Relaxed structures from a DFT study of interstitial H in amorphous In-Ga-Zn oxide (In:Ga:Zn = 5:1:6)

They can include metastable forms and reference structures, such as a clean host or a free molecule. Learned potentials proposed many of the starting structures, and made any amorphous part.

A periodic cell (Ga6HIn30O90Zn36, charge -1), relaxed in r2SCAN:
163
Lattice="12.7547 0 0 0 12.7547 0 0 0 12.7547" pbc="T T T"
Zn 12.47 8.465 0.02
In 7.581 11.478 0.029
In 1.297 11.636 0.016
O 7.287 0.807 0.162
In 8.83 2.411 0.232
O 2.004 1.092 0.299
Zn 10.23 6.189 0.283
Zn 4.719 10.137 0.348
Zn 9.812 9.502 0.605
O 6.966 3.358 0.698
O 1.131 4.314 0.691
In 11.864 3.696 0.839
O 3.187 11.393 1.076
Zn 3.179 5.14 1.254
In 6.492 5.24 1.424
O 6.949 7.377 1.443
O 9.169 11.179 1.477
O 9.995 7.697 1.551
O 0.492 7.891 1.629
O 3.661 8.665 1.593
O 6.261 10.133 1.629
O 12.721 12.086 1.637
O 4.66 1.296 1.673
In 10.556 0.291 1.871
O 11.925 1.997 1.937
In 6.717 1.202 2.109
In 1.085 1.282 2.185
O 8.917 1.781 2.317
O 4.746 4.795 2.427
O 11.85 5.185 2.451
O 8.18 5.084 2.711
In 5.418 8.529 2.718
Zn 7.801 10.54 2.834
Zn 1.057 4.708 2.928
Ga 2.997 11.181 2.872
O 2.498 5.943 2.966
In 8.441 7.135 3.04
In 11.671 7.609 2.953
In 2.058 7.981 3.031
O 2.026 2.895 3.127
In 4.259 2.758 3.308
O 7.191 12.316 3.446
O 1.726 10.009 3.535
O 6.378 2.603 3.604
In 12.664 11.206 3.552
O 1.915 12.617 3.584
O 11.36 9.569 3.685
In 8.315 3.264 3.783
O 10.707 12.422 3.823
O 4.426 10.784 3.936
O 6.26 6.983 3.976
O 8.227 9.033 4.034
Ga 11.205 4.919 4.192
O 10.255 6.583 4.25
O 3.802 7.975 4.331
H 12.564 1.474 4.425
In 4.308 5.868 4.353
Zn 8.755 0.076 4.501
O 0.44 7.489 4.524
Zn 5.547 12.296 4.522
O 4.258 1.082 4.729
Zn 0.72 2.715 4.759
O 10.084 3.659 4.769
O 0.195 4.58 4.867
Zn 9.808 9.879 4.909
O 3.898 3.998 5.002
Ga 2.616 0.444 5.212
O 8.359 1.722 5.492
Zn 12.685 9.14 5.513
In 3.495 9.699 5.58
O 12.683 11.23 5.709
Zn 11.12 12.36 5.779
In 6.528 7.754 5.878
O 9.278 11.517 5.914
Zn 0.564 6.208 6.003
O 1.868 1.86 6.175
Zn 10.065 7.112 6.151
Zn 10.009 2.394 6.296
O 10.848 8.88 6.304
O 5.511 9.481 6.254
O 6.216 12.478 6.344
O 2.966 11.763 6.372
Zn 3.56 2.913 6.492
O 5.015 6.415 6.643
O 1.671 9.239 6.555
In 6.689 1.752 6.846
O 8.204 6.871 6.782
O 11.257 1.107 6.942
O 6.59 3.805 6.886
O 11.515 6.047 6.854
Zn 8.178 4.853 7.226
Zn 7.86 11.737 7.212
Zn 1.206 11.231 7.277
Zn 4.507 12.467 7.353
Zn 0.333 1.817 7.467
O 9.671 3.751 7.646
O 1.717 6.509 7.596
Zn 3.555 7.184 7.694
O 4.625 1.618 7.777
Ga 11.225 4.648 7.936
O 3.431 3.933 8.142
Zn 10.872 9.119 8.149
Zn 5.735 9.838 8.146
O 0.039 3.638 8.229
In 5.439 4.937 8.237
Zn 1.133 8.368 8.232
O 0.578 0.088 8.345
O 7.566 10.3 8.414
O 7.486 0.686 8.543
Zn 1.783 4.812 8.638
O 3.99 8.902 8.573
Zn 11.321 12.655 8.569
Zn 8.003 7.281 8.866
O 4.807 11.448 8.979
O 7.539 5.399 9.06
O 1.376 10.293 9.097
O 10.77 10.859 9.143
O 12.315 8.307 9.327
Ga 4 2.432 9.358
O 4.267 6.325 9.431
O 9.619 8.199 9.355
O 10.685 1.242 9.816
O 10.895 5.104 9.762
Zn 8.796 1.103 9.918
Zn 1.55 0.265 9.982
O 5.185 3.765 10.044
In 3.249 10.369 10.019
O 2.35 2.029 10.057
Zn 4.954 8.005 10.105
O 6.819 8.217 10.095
In 8.815 10.052 10.09
In 6.226 12.456 10.103
Zn 12.386 3.851 10.226
Zn 11.026 7.123 10.331
In 12.432 10.217 10.422
In 8.918 4.658 10.513
O 1.416 4.707 10.578
O 4.981 1.278 10.841
O 8.195 12.006 10.758
O 8.142 2.761 10.918
In 4.133 5.371 11.247
O 2.752 12.034 11.17
O 12.719 12.311 11.207
Ga 11.545 0.984 11.404
O 4.104 9.095 11.484
O 8.972 6.451 11.574
O 12.482 2.59 11.675
In 6.013 2.862 11.74
In 1.932 2.928 11.936
O 11.129 9.556 11.947
O 11.941 6.652 12.041
O 1.221 9.616 12.035
O 5.555 11.589 12.025
Zn 0.928 5.871 12.12
In 7.277 7.582 12.073
O 8.235 9.51 12.104
O 5.964 5.865 12.159
O 3.841 3.713 12.502
O 2.762 6.445 12.49
O 10.235 0.852 12.648
In 4.065 0.33 12.652
O 10.055 4.178 12.724
Zn 2.673 8.37 12.656

A periodic cell (Ga6HIn30O90Zn36, charge -1), relaxed in HSE06:
163
Lattice="12.7547 0 0 0 12.7547 0 0 0 12.7547" pbc="T T T"
Zn 12.485 8.465 0.025
In 7.606 11.507 0.006
In 1.305 11.631 0.023
O 7.304 0.834 0.157
In 8.841 2.429 0.234
O 2.011 1.094 0.304
Zn 10.257 6.192 0.277
Zn 4.726 10.159 0.361
O 6.987 3.399 0.648
Zn 9.809 9.511 0.592
O 1.123 4.306 0.673
In 11.876 3.674 0.836
O 3.189 11.399 1.087
Zn 3.166 5.136 1.238
In 6.489 5.243 1.421
O 6.961 7.37 1.445
O 9.146 11.189 1.456
O 10.007 7.702 1.554
O 3.645 8.651 1.615
O 12.739 12.085 1.642
O 4.679 1.308 1.653
O 0.474 7.893 1.653
O 6.231 10.098 1.656
In 10.562 0.318 1.877
O 11.947 1.986 1.929
In 6.723 1.199 2.097
In 1.101 1.277 2.187
O 8.918 1.797 2.305
O 4.741 4.804 2.41
O 11.847 5.161 2.432
O 8.152 5.1 2.73
In 5.408 8.488 2.696
Zn 7.78 10.537 2.81
Zn 1.048 4.719 2.917
Ga 2.988 11.178 2.879
O 2.491 5.951 2.951
In 8.45 7.143 3.021
In 11.664 7.633 2.969
In 2.043 7.984 3.039
O 2.04 2.9 3.104
In 4.27 2.763 3.296
O 7.176 12.324 3.43
O 1.709 10.013 3.518
In 12.663 11.213 3.545
O 6.385 2.622 3.55
O 1.926 12.625 3.583
O 11.368 9.584 3.694
In 8.311 3.269 3.763
O 10.689 12.424 3.804
O 6.225 6.987 3.978
O 8.247 9.029 3.997
O 4.397 10.802 3.966
Ga 11.201 4.91 4.162
O 10.263 6.576 4.236
In 4.28 5.866 4.317
O 3.772 7.963 4.346
H 12.596 1.466 4.386
Zn 8.732 0.08 4.502
O 0.432 7.498 4.53
Zn 5.541 12.308 4.525
O 4.261 1.102 4.721
Zn 0.749 2.727 4.74
O 10.081 3.648 4.729
O 0.181 4.583 4.856
Zn 9.801 9.875 4.909
O 3.917 4.005 4.986
Ga 2.628 0.451 5.206
O 8.337 1.732 5.489
Zn 12.679 9.158 5.51
In 3.493 9.697 5.577
O 12.682 11.241 5.693
Zn 11.115 12.367 5.755
In 6.488 7.705 5.888
O 9.268 11.522 5.904
Zn 0.545 6.212 6.007
Zn 10.062 7.107 6.14
O 1.875 1.868 6.164
Zn 10.005 2.395 6.272
O 10.837 8.879 6.31
O 5.488 9.431 6.277
O 6.214 12.482 6.35
O 2.971 11.779 6.372
Zn 3.572 2.925 6.487
O 1.676 9.264 6.558
O 5.02 6.386 6.679
O 8.188 6.871 6.776
O 11.253 1.103 6.931
In 6.698 1.742 6.876
O 6.582 3.783 6.929
O 11.509 6.059 6.874
Zn 8.165 4.848 7.237
Zn 7.851 11.717 7.208
Zn 1.216 11.24 7.272
Zn 4.507 12.47 7.365
Zn 0.332 1.809 7.451
O 9.679 3.761 7.609
O 1.718 6.515 7.603
Zn 3.567 7.161 7.723
O 4.63 1.618 7.788
Ga 11.222 4.648 7.935
O 0.028 3.635 8.22
O 3.438 3.927 8.151
Zn 1.153 8.382 8.238
Zn 10.867 9.124 8.157
Zn 5.72 9.825 8.158
O 0.583 0.091 8.349
In 5.443 4.925 8.263
O 7.555 10.298 8.429
O 7.476 0.682 8.559
Zn 1.784 4.811 8.639
O 3.975 8.885 8.614
Zn 11.335 12.659 8.575
Zn 8 7.282 8.871
O 4.803 11.44 8.991
O 7.55 5.396 9.072
O 1.381 10.305 9.117
O 10.77 10.858 9.157
O 12.322 8.326 9.321
Ga 4.004 2.434 9.361
O 9.618 8.2 9.37
O 4.278 6.302 9.459
O 10.683 1.219 9.831
O 10.881 5.092 9.76
Zn 8.794 1.104 9.926
Zn 1.551 0.262 9.996
In 3.245 10.365 10.035
O 2.369 2.017 10.074
O 5.197 3.749 10.059
Zn 4.944 7.994 10.136
O 6.81 8.2 10.107
In 8.811 10.05 10.086
In 6.218 12.445 10.105
Zn 12.378 3.826 10.214
Zn 11.055 7.12 10.306
In 12.433 10.217 10.43
In 8.917 4.668 10.521
O 1.395 4.685 10.568
O 8.183 12 10.748
O 4.995 1.266 10.851
O 8.165 2.772 10.916
O 2.76 12.027 11.184
O 12.725 12.305 11.22
In 4.154 5.357 11.268
Ga 11.547 0.971 11.415
O 4.111 9.117 11.501
O 8.952 6.427 11.606
O 12.486 2.573 11.671
In 6.045 2.827 11.726
In 1.93 2.924 11.933
O 11.952 6.666 12.023
O 1.228 9.62 12.046
O 11.151 9.576 11.964
O 5.579 11.612 12.05
Zn 0.932 5.855 12.099
In 7.286 7.585 12.078
O 8.229 9.519 12.091
O 5.938 5.915 12.186
O 3.822 3.714 12.496
O 2.759 6.444 12.467
In 4.061 0.332 12.657
O 10.242 0.865 12.662
O 10.081 4.168 12.735
Zn 2.691 8.367 12.663

A periodic cell (Ga6In30O90Zn36), relaxed in r2SCAN:
162
Lattice="12.7547 0 0 0 12.7547 0 0 0 12.7547" pbc="T T T"
Zn 12.45 8.454 0.009
In 7.578 11.421 0.046
O 7.326 0.749 0.173
In 8.808 2.378 0.216
O 2.019 1.098 0.267
Zn 10.248 6.154 0.274
Zn 4.692 10.127 0.359
Zn 9.808 9.485 0.61
O 6.93 3.292 0.721
O 1.06 4.31 0.651
In 11.815 3.599 0.815
O 3.168 11.405 1.077
Zn 3.232 5.146 1.252
In 6.505 5.194 1.428
O 6.956 7.325 1.417
O 9.984 7.676 1.539
O 9.161 11.15 1.509
O 0.474 7.854 1.616
O 3.66 8.648 1.552
O 12.727 12.113 1.614
O 4.666 1.229 1.71
O 6.243 10.097 1.655
In 10.578 0.3 1.891
In 6.738 1.171 2.103
In 1.127 1.309 2.143
O 11.958 2.023 2.101
O 8.925 1.763 2.319
O 11.774 5.173 2.371
O 4.765 4.785 2.481
In 5.427 8.43 2.643
Zn 0.97 4.837 2.691
O 8.191 5.045 2.706
O 2.495 5.955 2.938
Zn 7.772 10.514 2.862
Ga 2.96 11.242 2.874
O 2.11 2.943 2.978
In 8.456 7.094 3.024
In 11.65 7.641 2.951
In 2.056 8.012 3.001
In 4.299 2.751 3.242
O 1.693 10.044 3.474
In 12.628 11.204 3.526
O 7.195 12.307 3.465
O 6.382 2.578 3.613
O 11.283 9.604 3.624
O 1.856 12.681 3.604
In 8.336 3.238 3.787
O 6.241 6.922 3.95
O 10.786 12.504 3.857
O 4.354 10.926 3.988
Ga 11.23 4.889 4.14
O 8.175 8.969 4.065
O 10.272 6.559 4.234
O 3.809 8.011 4.287
In 4.285 5.884 4.38
Zn 8.78 0.075 4.487
O 0.438 7.561 4.5
Zn 5.549 12.366 4.54
O 10.134 3.622 4.739
O 4.236 1.198 4.829
Zn 1.681 3.437 4.85
O 0.247 4.688 4.78
Zn 9.777 9.827 4.899
O 3.624 4.007 5.005
Ga 2.596 0.454 5.224
O 8.383 1.715 5.491
Zn 12.705 9.167 5.529
In 3.521 9.722 5.572
O 12.696 11.209 5.702
In 6.56 7.776 5.81
Zn 11.093 12.265 5.829
O 9.26 11.48 5.877
Zn 0.538 6.283 5.981
O 1.783 1.904 6.058
Zn 10.063 7.09 6.133
O 5.528 9.481 6.244
Zn 10.045 2.387 6.28
O 10.854 8.865 6.28
O 6.237 12.476 6.349
O 2.962 11.803 6.399
Zn 3.791 2.756 6.474
O 1.709 9.244 6.55
O 5.002 6.398 6.568
O 6.547 3.773 6.85
O 11.518 6.048 6.845
O 8.196 6.851 6.751
O 11.288 1.087 6.886
In 6.769 1.722 6.895
Zn 8.153 4.834 7.192
Zn 7.857 11.673 7.203
Zn 1.218 11.231 7.285
Zn 0.336 1.832 7.402
Zn 4.542 12.417 7.368
O 9.663 3.75 7.613
O 1.727 6.503 7.561
Zn 3.562 7.193 7.648
O 4.684 1.561 7.829
Ga 11.224 4.641 7.915
O 3.449 3.872 8.068
Zn 10.87 9.1 8.131
O 0.047 3.638 8.198
In 5.427 4.935 8.215
Zn 1.152 8.364 8.224
Zn 5.767 9.797 8.152
O 0.601 0.111 8.318
O 7.613 10.217 8.384
O 7.515 0.632 8.561
Zn 1.813 4.787 8.579
O 4.002 8.894 8.55
Zn 11.358 12.655 8.555
Zn 8.004 7.265 8.833
O 7.53 5.373 9.03
O 4.854 11.415 8.995
O 1.384 10.29 9.091
O 10.784 10.851 9.115
O 9.626 8.17 9.341
O 12.323 8.296 9.303
Ga 3.995 2.421 9.355
O 4.251 6.312 9.392
O 10.905 5.076 9.745
O 10.685 1.221 9.802
Zn 8.806 1.059 9.94
Zn 1.561 0.254 9.966
O 5.147 3.774 10.031
In 3.262 10.361 10.005
O 2.354 2.021 10.053
Zn 4.943 7.989 10.087
O 6.81 8.166 10.08
In 8.838 10.025 10.094
In 6.231 12.455 10.143
Zn 12.418 3.839 10.194
Zn 11.034 7.099 10.301
In 12.43 10.196 10.407
In 8.927 4.63 10.483
O 1.455 4.702 10.542
O 8.201 11.966 10.77
O 4.996 1.288 10.868
O 8.12 2.742 10.906
In 4.099 5.374 11.223
O 2.761 12.023 11.16
O 12.729 12.295 11.18
Ga 11.564 0.966 11.377
O 4.099 9.079 11.469
O 8.976 6.406 11.565
O 12.493 2.575 11.654
In 6.006 2.918 11.717
In 1.938 2.935 11.92
O 11.116 9.561 11.936
O 11.934 6.65 12.012
In 7.28 7.526 12.044
O 1.206 9.601 12.029
O 5.55 11.57 12.049
Zn 0.913 5.86 12.084
O 8.227 9.466 12.101
O 5.961 5.786 12.151
O 3.829 3.733 12.528
O 2.748 6.429 12.487
In 4.07 0.323 12.649
Zn 2.656 8.356 12.621
O 10.308 0.902 12.68
O 10.032 4.136 12.702
In 1.293 11.622 12.752

A periodic cell (Ga6HIn30O90Zn36, charge +1), relaxed in r2SCAN:
163
Lattice="12.7547 0 0 0 12.7547 0 0 0 12.7547" pbc="T T T"
Zn 12.476 8.425 0.035
In 7.578 11.314 0.061
In 8.805 2.292 0.225
O 1.968 1.071 0.255
O 7.58 0.59 0.443
Zn 4.706 10.159 0.371
O 0.925 4.312 0.478
Zn 10.307 6.03 0.456
Zn 9.798 9.38 0.598
In 11.797 3.387 0.734
O 6.9 3.145 0.809
O 3.177 11.381 1.072
O 6.861 7.251 1.419
Zn 3.04 4.634 1.461
In 6.431 5.099 1.476
O 9.192 11.036 1.536
O 9.932 7.675 1.63
O 3.589 8.61 1.615
O 12.728 11.99 1.628
O 4.601 1.186 1.734
O 0.347 7.739 1.724
O 6.263 10.053 1.662
Zn 0.527 5.755 1.784
In 10.647 12.689 1.788
In 6.615 1.104 2.127
O 11.968 1.912 2.126
O 11.474 5.112 2.145
In 1.175 1.323 2.172
O 9.202 1.947 2.43
O 4.728 4.808 2.619
In 5.374 8.404 2.65
H 10.105 2.179 2.737
O 2.31 2.969 2.732
O 8.099 5.042 2.769
O 2.147 5.792 2.83
Zn 7.771 10.5 2.906
Ga 2.985 11.175 2.861
In 8.387 7.09 3.054
In 11.51 7.84 3.117
In 2.046 7.926 3.081
In 4.314 2.684 3.367
O 1.727 9.986 3.52
O 7.217 12.302 3.492
O 6.383 2.514 3.627
In 12.718 11.233 3.606
O 1.864 12.633 3.582
O 11.209 9.78 3.655
O 10.747 12.573 3.847
In 8.228 3.32 3.937
O 4.395 10.796 3.943
Ga 11.214 4.882 4.005
O 6.302 7.002 4.021
Zn 1.718 4.217 4.126
O 8.175 8.98 4.157
O 10.237 6.539 4.258
O 3.767 7.861 4.334
Zn 8.784 0.125 4.519
O 0.376 7.631 4.545
O 10.158 3.566 4.609
In 4.525 5.858 4.583
Zn 5.549 12.249 4.575
O 4.252 1.083 4.788
O 0.078 4.74 4.872
O 3.54 4.076 4.988
Zn 9.743 9.901 4.997
Ga 2.584 0.433 5.225
O 8.347 1.764 5.527
Zn 12.706 9.204 5.65
In 3.488 9.677 5.561
O 12.707 11.238 5.74
Zn 11.093 12.291 5.804
In 6.688 7.923 5.855
O 9.244 11.549 5.934
O 1.767 1.853 6.011
Zn 0.461 6.307 6.015
Zn 10.081 2.414 6.225
Zn 10.073 7.081 6.164
O 5.493 9.519 6.23
O 10.837 8.889 6.304
O 2.974 11.752 6.372
O 6.217 12.472 6.371
Zn 3.41 2.831 6.489
O 5.097 6.454 6.643
O 1.706 9.246 6.604
O 6.542 3.821 6.828
O 8.217 6.868 6.81
O 11.264 1.09 6.885
In 6.674 1.747 6.883
O 11.539 6.228 7.051
Zn 8.154 4.833 7.242
Zn 0.326 1.816 7.292
Zn 1.249 11.236 7.327
Zn 7.835 11.719 7.263
Zn 4.501 12.45 7.372
O 9.714 3.809 7.506
O 1.745 6.53 7.55
Zn 3.583 7.191 7.698
O 4.612 1.606 7.776
Ga 11.24 4.692 7.92
O 0.028 3.627 8.14
O 3.431 3.932 8.068
Zn 5.729 9.858 8.133
Zn 10.876 9.019 8.176
O 0.569 0.099 8.309
In 5.437 4.947 8.254
Zn 1.142 8.336 8.275
O 7.599 10.163 8.345
Zn 1.758 4.794 8.502
Zn 11.335 12.613 8.524
O 7.449 0.649 8.565
O 4.03 8.902 8.584
Zn 8.017 7.207 8.875
O 4.835 11.454 9.011
O 7.576 5.308 9.103
O 1.383 10.266 9.13
O 10.762 10.809 9.127
Ga 3.973 2.445 9.32
O 4.273 6.328 9.446
O 9.62 8.135 9.4
O 12.324 8.254 9.376
O 10.637 1.16 9.791
O 10.913 5.023 9.779
Zn 1.55 0.205 9.94
Zn 8.763 1.043 9.917
O 2.369 1.96 10.021
O 5.068 3.799 10.034
In 3.27 10.352 10.023
Zn 12.391 3.698 10.108
Zn 4.98 8.006 10.11
In 8.796 10 10.078
O 6.845 8.085 10.155
In 6.191 12.498 10.182
O 1.436 4.605 10.438
Zn 10.986 7.063 10.384
In 12.411 10.161 10.428
In 8.979 4.585 10.588
O 8.155 11.941 10.78
O 5.034 1.35 10.949
O 8.078 2.698 10.942
O 2.762 12.015 11.165
O 12.729 12.227 11.175
Ga 11.542 0.868 11.336
In 4.038 5.403 11.293
O 4.152 9.106 11.506
O 12.495 2.463 11.575
In 6.014 3.078 11.712
O 9.049 6.353 11.707
In 1.904 2.887 11.848
Zn 0.878 5.854 11.783
O 11.147 9.566 12.006
O 6.019 5.535 12.146
O 11.927 6.637 12.076
In 7.315 7.428 12.088
O 8.233 9.408 12.102
O 1.211 9.563 12.088
O 5.568 11.631 12.103
O 2.615 6.468 12.377
In 4.036 0.355 12.639
O 3.742 3.721 12.568
O 10.02 3.999 12.633
Zn 2.695 8.349 12.619
O 10.374 0.864 12.722
In 1.301 11.594 12.753

A periodic cell (Ga6HIn30O90Zn36, charge +1), relaxed in HSE06:
163
Lattice="12.7547 0 0 0 12.7547 0 0 0 12.7547" pbc="T T T"
Zn 12.489 8.425 0.036
In 7.599 11.332 0.044
In 1.31 11.593 0.001
In 8.819 2.299 0.232
O 1.974 1.076 0.257
Zn 4.718 10.185 0.372
O 7.611 0.596 0.459
O 0.925 4.316 0.476
Zn 10.329 6.033 0.452
Zn 9.795 9.375 0.582
In 11.811 3.386 0.74
O 6.916 3.158 0.782
O 3.178 11.387 1.08
O 6.87 7.238 1.412
Zn 3.035 4.604 1.474
In 6.432 5.088 1.476
O 9.184 11.034 1.52
O 9.937 7.677 1.635
O 3.576 8.585 1.636
O 12.726 11.977 1.621
O 4.613 1.202 1.712
O 0.337 7.737 1.739
O 6.244 10.022 1.67
Zn 0.527 5.76 1.784
In 10.653 12.669 1.771
In 6.611 1.096 2.112
O 11.993 1.908 2.11
O 11.481 5.103 2.145
In 1.189 1.325 2.165
O 9.217 1.972 2.42
O 4.733 4.806 2.615
In 5.369 8.367 2.615
H 10.125 2.173 2.722
O 2.326 2.958 2.735
O 8.069 5.056 2.793
O 2.148 5.792 2.828
Zn 7.753 10.491 2.887
Ga 2.973 11.171 2.864
In 8.389 7.093 3.042
In 11.507 7.847 3.122
In 2.033 7.923 3.093
In 4.329 2.686 3.365
O 1.705 9.986 3.491
O 7.199 12.3 3.477
O 6.397 2.521 3.584
In 12.716 11.234 3.592
O 1.862 12.64 3.574
O 11.224 9.776 3.672
O 10.728 12.57 3.816
In 8.239 3.312 3.911
Ga 11.216 4.883 4.002
O 6.269 7.011 4.009
O 4.363 10.813 3.969
Zn 1.724 4.213 4.121
O 8.179 8.966 4.133
O 10.242 6.542 4.248
O 3.735 7.853 4.355
Zn 8.76 0.125 4.514
O 0.369 7.636 4.547
O 10.154 3.57 4.594
In 4.5 5.864 4.569
Zn 5.543 12.26 4.578
O 4.252 1.095 4.776
O 0.081 4.747 4.861
O 3.552 4.079 4.979
Zn 9.735 9.889 4.998
Ga 2.591 0.436 5.213
O 8.329 1.771 5.519
Zn 12.694 9.221 5.634
In 3.487 9.676 5.563
O 12.705 11.254 5.715
Zn 11.086 12.305 5.768
In 6.654 7.88 5.853
O 9.236 11.549 5.918
O 1.778 1.85 6.008
Zn 0.448 6.31 6.019
Zn 10.07 2.417 6.211
Zn 10.066 7.082 6.157
O 5.478 9.476 6.247
O 10.829 8.889 6.314
O 2.979 11.766 6.369
O 6.215 12.479 6.378
Zn 3.414 2.837 6.488
O 5.093 6.424 6.637
O 1.703 9.271 6.599
O 8.199 6.874 6.809
O 11.254 1.085 6.874
In 6.686 1.74 6.907
O 6.542 3.801 6.876
O 11.526 6.222 7.051
Zn 0.32 1.811 7.272
Zn 8.148 4.831 7.264
Zn 1.252 11.246 7.316
Zn 7.834 11.707 7.259
Zn 4.5 12.46 7.381
O 9.717 3.816 7.485
O 1.746 6.54 7.561
Zn 3.597 7.169 7.715
O 4.618 1.612 7.784
Ga 11.235 4.689 7.919
O 0.015 3.624 8.133
O 3.43 3.93 8.077
Zn 5.717 9.858 8.138
Zn 10.87 9.033 8.187
O 0.571 0.102 8.31
In 5.437 4.933 8.268
Zn 1.159 8.355 8.278
O 7.586 10.176 8.373
Zn 1.751 4.795 8.507
Zn 11.345 12.626 8.532
O 7.446 0.651 8.578
O 4.019 8.892 8.611
Zn 8.015 7.209 8.891
O 4.83 11.455 9.022
O 7.588 5.308 9.121
O 1.39 10.279 9.144
O 10.762 10.815 9.146
Ga 3.971 2.453 9.319
O 9.615 8.145 9.415
O 12.329 8.277 9.37
O 4.295 6.309 9.459
O 10.639 1.15 9.81
O 10.9 5.018 9.774
Zn 1.548 0.206 9.949
Zn 8.762 1.048 9.929
O 2.392 1.948 10.044
O 5.073 3.788 10.043
In 3.268 10.356 10.031
Zn 12.375 3.682 10.103
Zn 4.965 8.004 10.13
In 8.8 10.009 10.079
O 6.83 8.061 10.177
In 6.188 12.494 10.183
O 1.405 4.58 10.431
Zn 11.01 7.069 10.366
In 12.413 10.166 10.434
In 8.985 4.593 10.6
O 8.146 11.943 10.777
O 5.058 1.345 10.965
O 8.097 2.711 10.951
O 2.77 12.012 11.176
O 12.735 12.226 11.185
In 4.06 5.398 11.309
Ga 11.547 0.864 11.35
O 4.155 9.134 11.514
O 12.497 2.456 11.583
In 6.037 3.068 11.697
O 9.036 6.334 11.733
In 1.898 2.891 11.843
Zn 0.89 5.848 11.769
O 11.164 9.574 12.013
O 11.939 6.644 12.065
In 7.325 7.425 12.092
O 8.227 9.418 12.089
O 1.214 9.574 12.097
O 5.59 11.655 12.121
O 6.013 5.54 12.162
O 2.621 6.494 12.312
In 4.035 0.362 12.636
O 3.719 3.729 12.558
O 10.044 3.984 12.636
Zn 2.709 8.361 12.625
O 10.377 0.858 12.73

A periodic cell (Ga6HIn30O90Zn36, charge +1), relaxed in r2SCAN:
163
Lattice="12.7547 0 0 0 12.7547 0 0 0 12.7547" pbc="T T T"
In 7.599 11.383 0.03
Zn 12.553 8.418 0.069
O 7.333 0.693 0.167
In 8.773 2.296 0.183
O 2.015 1.041 0.259
Zn 4.735 10.114 0.354
O 0.906 4.277 0.495
Zn 10.302 6.044 0.472
O 6.896 3.244 0.748
In 11.769 3.362 0.749
Zn 9.807 9.46 0.713
H 11.992 10.919 0.839
O 3.21 11.372 1.049
O 12.521 11.586 1.374
Zn 3.107 4.713 1.452
In 6.464 5.161 1.456
O 6.913 7.298 1.467
O 3.59 8.605 1.629
O 9.116 11.156 1.58
O 4.676 1.216 1.718
O 9.946 7.688 1.65
O 6.244 10.035 1.656
Zn 0.549 5.708 1.815
O 0.366 7.691 1.754
In 10.466 0.241 1.977
O 12.102 1.795 2.001
In 6.731 1.141 2.088
In 1.335 1.457 2.176
O 11.491 5.08 2.166
O 8.913 1.738 2.305
O 4.775 4.861 2.627
O 2.413 3.067 2.744
O 8.159 5.036 2.723
In 5.378 8.395 2.671
O 2.171 5.8 2.849
Ga 2.956 11.124 2.823
Zn 7.739 10.482 2.897
In 8.414 7.076 3.086
In 11.527 7.816 3.137
In 2.055 7.914 3.101
In 4.408 2.725 3.362
O 1.664 9.976 3.454
O 7.089 12.263 3.457
O 1.806 12.616 3.487
O 11.158 9.745 3.647
In 12.676 11.2 3.57
O 6.439 2.519 3.654
In 8.374 3.228 3.768
O 11.129 12.586 3.838
O 4.338 10.767 3.934
Ga 11.248 4.863 4.028
O 6.333 7.002 4.053
Zn 1.783 4.273 4.17
O 8.166 8.987 4.185
O 10.261 6.517 4.289
O 3.783 7.861 4.346
Zn 5.422 12.279 4.518
O 10.22 3.52 4.603
In 4.585 5.867 4.627
O 0.385 7.644 4.578
O 4.177 1.083 4.731
Zn 8.302 0.107 4.786
O 0.117 4.755 4.897
O 3.595 4.088 5.017
Zn 9.743 9.908 5.01
Ga 2.515 0.425 5.174
O 8.33 1.832 5.575
In 3.494 9.665 5.585
Zn 12.706 9.217 5.674
O 12.695 11.213 5.768
Zn 11.086 12.342 5.756
In 6.73 7.976 5.859
O 9.224 11.585 5.899
O 1.734 1.861 5.973
Zn 0.471 6.324 6.05
Zn 10.085 2.423 6.237
Zn 10.094 7.09 6.186
O 5.507 9.562 6.204
O 10.829 8.907 6.337
O 2.959 11.768 6.335
O 6.253 12.54 6.288
Zn 3.375 2.832 6.496
O 1.727 9.229 6.624
O 5.111 6.497 6.678
O 8.232 6.892 6.823
O 11.235 1.081 6.921
In 6.649 1.816 6.912
O 6.514 3.87 6.868
O 11.556 6.252 7.098
Zn 8.142 4.862 7.236
Zn 0.305 1.815 7.278
Zn 1.236 11.234 7.324
Zn 7.824 11.75 7.303
Zn 4.509 12.465 7.312
O 9.707 3.844 7.49
O 1.737 6.54 7.601
Zn 3.574 7.195 7.716
O 4.593 1.615 7.758
Ga 11.239 4.697 7.932
O 0.016 3.62 8.148
O 3.422 3.939 8.084
Zn 5.732 9.863 8.109
Zn 10.891 9.039 8.208
O 0.577 0.108 8.295
In 5.429 4.975 8.286
Zn 1.139 8.352 8.316
O 7.62 10.125 8.259
O 7.44 0.652 8.547
Zn 1.745 4.792 8.536
Zn 11.353 12.598 8.548
O 4.059 8.899 8.587
Zn 8.033 7.221 8.88
O 4.836 11.459 8.95
O 7.567 5.344 9.114
O 1.377 10.268 9.139
O 10.767 10.796 9.194
Ga 3.966 2.454 9.322
O 9.643 8.131 9.427
O 12.324 8.271 9.444
O 4.281 6.347 9.478
O 10.64 1.131 9.823
O 10.905 5.01 9.794
Zn 1.567 0.223 9.915
Zn 8.765 1.038 9.905
O 2.349 1.988 10.014
In 3.28 10.333 10.012
Zn 12.371 3.653 10.116
O 5.079 3.798 10.061
Zn 5.046 8.008 10.106
In 8.721 9.962 10.055
O 6.914 8.193 10.166
In 6.173 12.483 10.162
Zn 11.007 7.009 10.363
O 1.391 4.605 10.458
In 12.407 10.166 10.495
In 8.954 4.608 10.6
O 8.139 11.912 10.716
O 4.987 1.32 10.885
O 8.075 2.71 10.891
O 2.818 12.034 11.116
O 0.014 12.245 11.155
In 4.076 5.412 11.324
Ga 11.531 0.839 11.384
O 4.167 9.071 11.494
O 12.491 2.437 11.593
In 6.004 2.965 11.704
O 9.048 6.37 11.723
Zn 0.866 5.838 11.821
In 1.904 2.89 11.853
O 1.288 9.538 12.043
O 5.564 11.566 12.048
O 11.929 6.684 12.088
In 7.346 7.497 12.125
O 8.318 9.449 12.14
O 5.997 5.728 12.166
O 2.619 6.41 12.449
O 11.352 9.848 12.375
O 3.756 3.715 12.571
O 10.014 4.008 12.638
Zn 2.734 8.302 12.622
In 4.112 0.335 12.657
O 10.321 0.84 12.735
In 1.396 11.601 12.678
